Relaxed crystal structures

WRe3 (P42/mmc), relaxed in r2SCAN:
{"group": "P4_2/mmc", "cell": {"a": 4.957, "c": 4.937}, "sites": [["W", "2e", 0, 0, 0.25], ["Re", "2c", 0, 0.5, 0], ["Re", "4k", 0.2495, 0.5, 0.5]]}

Ta3W (P4/mmm), relaxed in r2SCAN:
{"group": "P4/mmm", "cell": {"a": 3.258, "c": 13.117}, "sites": [["Ta", "1a", 0, 0, 0], ["W", "2h", 0.5, 0.5, 0.1232], ["Ta", "2g", 0, 0, 0.242], ["Ta", "2h", 0.5, 0.5, 0.3732], ["Ta", "1b", 0, 0, 0.5]]}

Ta3W (P4/nmm), relaxed in r2SCAN:
{"group": "P4/nmm", "origin": 2, "cell": {"a": 3.258, "c": 13.133}, "sites": [["Ta", "2c", 0.25, 0.25, 0.0663], ["W", "2c", 0.25, 0.25, 0.8144], ["Ta", "2c", 0.25, 0.25, 0.3062], ["Ta", "2c", 0.25, 0.25, 0.563]]}

Ta3W (P4/mmm), relaxed in r2SCAN:
{"group": "P4/mmm", "cell": {"a": 3.255, "c": 19.755}, "sites": [["W", "1a", 0, 0, 0], ["Ta", "2h", 0.5, 0.5, 0.0795], ["Ta", "2g", 0, 0, 0.1684], ["W", "2h", 0.5, 0.5, 0.2478], ["Ta", "2g", 0, 0, 0.3278], ["Ta", "2h", 0.5, 0.5, 0.4157], ["Ta", "1b", 0, 0, 0.5]]}

WOs3 (P63/mmc), relaxed in r2SCAN:
{"group": "P6_3/mmc", "cell": {"a": 5.518, "c": 4.384}, "sites": [["W", "2c", "1/3", "2/3", 0.25], ["Os", "6h", 0.8337, 0.6674, 0.25]]}

Ta3W (Immm), relaxed in r2SCAN:
{"group": "Immm", "cell": {"a": 3.258, "b": 4.622, "c": 9.263}, "sites": [["Ta", "2a", 0, 0, 0], ["Ta", "4j", 0.5, 0, 0.2593], ["W", "2c", 0.5, 0.5, 0]]}
